Relaxed structures from a DFT study of the aqueous cleavage of the Ga-P bond of Ga(OH)2(H2O)-PH2 (a cluster model of GaP) by OH⁻; 4 further explicit waters, hydrolysis

They can include metastable forms and fragments. Learned potentials proposed many of the starting structures.

The reactants' complex (1 Ga, 15 H, 8 O and 1 P atoms, charge -1, singlet), relaxed in B3LYP-D4 in a continuum of water:
25
pbc="F F F"
O -0.991 -1.397 0.816
Ga -1.517 0.403 0.989
O -0.316 0.947 2.338
O 1.943 -1.233 -1.931
P -3.77 0.901 1.468
O -0.98 1.185 -0.66
O -0.776 -0.779 -2.588
O 1.682 -1.729 0.709
O 1.661 1.496 -1.214
O 2.239 0.912 1.471
H -1.369 -1.787 0.013
H -0.592 1.781 2.745
H 1.915 -1.511 -0.974
H 2.65 -1.749 -2.345
H -3.905 -0.104 2.465
H -4.292 0.087 0.425
H -1.54 1.936 -0.906
H 0.161 -1.031 -2.459
H -0.912 -0.062 -1.922
H 1.998 -0.857 1.041
H 0.689 -1.647 0.76
H 1.879 0.615 -1.582
H 0.687 1.437 -1.029
H 1.316 0.983 1.834
H 2.141 1.204 0.536

The products' complex (1 Ga, 15 H, 8 O and 1 P atoms, charge -1, singlet), relaxed in B3LYP-D4 in a continuum of water:
25
pbc="F F F"
O 1.142 -0.799 0.256
Ga 1.023 0.754 -0.797
O -0.337 1.885 -0.215
O 2.639 1.669 -0.788
P 0.683 1.885 3.11
O -2.611 0.372 -0.169
O -1.135 -1.037 1.81
O 0.109 -3.032 -0.981
O 0.422 0.271 -2.503
O -1.731 -1.274 -2.272
H 1.968 -0.83 0.762
H -0.187 2.129 0.715
H 3.384 1.066 -0.93
H -0.94 -0.685 -2.448
H 1.608 0.811 3.058
H 1.497 2.719 3.922
H -1.83 0.984 -0.197
H -0.279 -0.971 1.323
H -1.762 -0.59 1.202
H 0.548 -2.279 -0.517
H -0.608 -2.592 -1.481
H -0.072 1.354 4.188
H 1.103 -0.205 -3
H -2.45 -0.232 -0.927
H -2.185 -1.372 -3.121

An intermediate (1 Ga, 15 H, 8 O and 1 P atoms, charge -1, singlet), relaxed in B3LYP-D4 in a continuum of water:
25
pbc="F F F"
O 1.493 -0.656 -0.482
Ga 1.274 0.311 1.071
O 2.707 1.387 1.5
O -0.26 1.335 1.203
P 1.031 -1.403 2.826
O -0.71 2.424 -1.299
O -1.943 0.267 -2.535
O 1.734 1.386 -2.314
O -2.219 -0.653 1.058
O -0.947 -1.551 -1.003
H 0.605 -1.071 -0.719
H 3.548 0.965 1.272
H -3.082 -0.35 0.743
H -1.035 0.727 1.214
H 2.164 -2.198 3.073
H 0.036 -2.365 2.576
H -0.55 2.082 -0.384
H -1.552 0.171 -3.416
H -1.548 -0.501 -1.979
H 1.713 0.6 -1.711
H 0.928 1.877 -2.041
H -1.76 -1.063 0.238
H -1.2 1.693 -1.748
H 0.695 -0.946 4.113
H -1.121 -2.469 -1.255

An intermediate (1 Ga, 15 H, 8 O and 1 P atoms, charge -1, singlet), relaxed in B3LYP-D4 in a continuum of water:
25
pbc="F F F"
O 0.908 -1.251 0.562
Ga 1.933 -0.108 -0.635
O 2.557 1.314 0.371
O 0.783 0.629 -1.882
P -1.398 -2.48 -1.078
O -0.563 0.099 2.284
O -2.758 -0.004 0.55
O -1.24 2.039 -0.714
O 3.18 -1.208 -1.427
O 0.393 2.56 1.483
H 0.376 -0.739 1.256
H 0.189 -1.785 0.013
H -0.535 1.51 -1.168
H 0.398 -0.054 -2.452
H -0.976 -2.307 -2.427
H -1.409 -3.903 -1.127
H -0.22 2.512 0.711
H -2.595 -0.822 0.019
H 3.263 1.051 0.98
H -1.834 1.369 -0.314
H -1.421 0.065 1.803
H 3.687 -1.701 -0.764
H -0.236 1.02 2.125
H -3.715 0.024 0.703
H 1.233 2.171 1.13
